Relaxed point defects in Rh2As (Pnma)

Each is one defect in a periodic cell, named by the atoms that it adds and removes. Nearby atoms may have rearranged, and its site needn't be the most stable one. Unless it was free, the lattice is the bulk crystal's, which may come from another functional.

One interstitial Rh atom (As24Rh49), relaxed in PBEsol with the lattice free:
73
Lattice="5.8427 0 7.4621 0.0524 0 -14.9661 0 11.8334 0" pbc="T T T"
Rh 0.282 0.954 -13.687
Rh 0.282 4.938 -13.687
Rh 0.291 8.863 -13.617
As 1.606 2.946 -12.119
As 1.548 6.674 -12.147
As 1.548 11.052 -12.147
Rh 2.355 8.863 -11.775
Rh 0.893 1.044 -10.702
Rh 0.893 4.848 -10.702
Rh 0.418 8.863 -10.229
Rh 2.835 2.946 -9.96
Rh 2.787 6.807 -9.951
Rh 2.787 10.918 -9.951
As 1.471 1.008 -8.376
As 1.471 4.885 -8.376
Rh 3.75 8.863 -8.195
As 1.301 8.863 -8.081
Rh 3.858 0.977 -8.028
Rh 3.858 4.916 -8.028
Rh 2.147 2.946 -7.003
Rh 2.173 6.874 -6.978
Rh 2.173 10.852 -6.978
As 4.529 2.946 -6.657
As 4.572 6.893 -6.692
As 4.572 10.832 -6.692
Rh 0.306 0.988 -6.178
Rh 0.306 4.904 -6.178
Rh 0.792 8.863 -5.683
Rh 3.47 8.863 -5.494
Rh 3.138 1.012 -5.074
Rh 3.138 4.88 -5.074
As 1.582 2.946 -4.649
As 1.58 6.784 -4.614
As 1.58 10.942 -4.614
Rh 5.041 2.946 -4.342
Rh 5.039 6.875 -4.299
Rh 5.039 10.851 -4.299
Rh 0.881 1.02 -3.201
Rh 0.881 4.872 -3.201
As 3.944 8.863 -3.236
Rh 0.86 8.863 -3.003
As 4.349 1.007 -2.92
As 4.349 4.886 -2.92
Rh 2.801 2.946 -2.5
Rh 2.746 6.818 -2.495
Rh 2.746 10.907 -2.495
Rh 5.681 2.946 -1.314
Rh 5.667 6.724 -1.282
Rh 5.667 11.002 -1.282
As 1.383 0.993 -0.87
As 1.383 4.899 -0.87
Rh 3.824 8.863 -0.926
As 1.413 8.863 -0.749
Rh 3.763 1.05 -0.583
Rh 3.763 4.843 -0.583
Rh 2.075 2.946 0.523
Rh 2.143 6.915 0.483
Rh 2.143 10.81 0.483
As 4.483 2.946 0.848
As 4.519 6.647 0.832
As 4.519 11.079 0.832
Rh 4.087 8.863 1.544
Rh 3.178 0.985 2.424
Rh 3.178 4.907 2.424
Rh 5.042 2.946 3.165
Rh 5.051 6.919 3.218
Rh 5.051 10.806 3.218
As 4.31 8.863 4.529
As 4.339 0.979 4.591
As 4.339 4.913 4.591
Rh 5.649 2.946 6.153
Rh 5.69 6.856 6.155
Rh 5.69 10.869 6.155
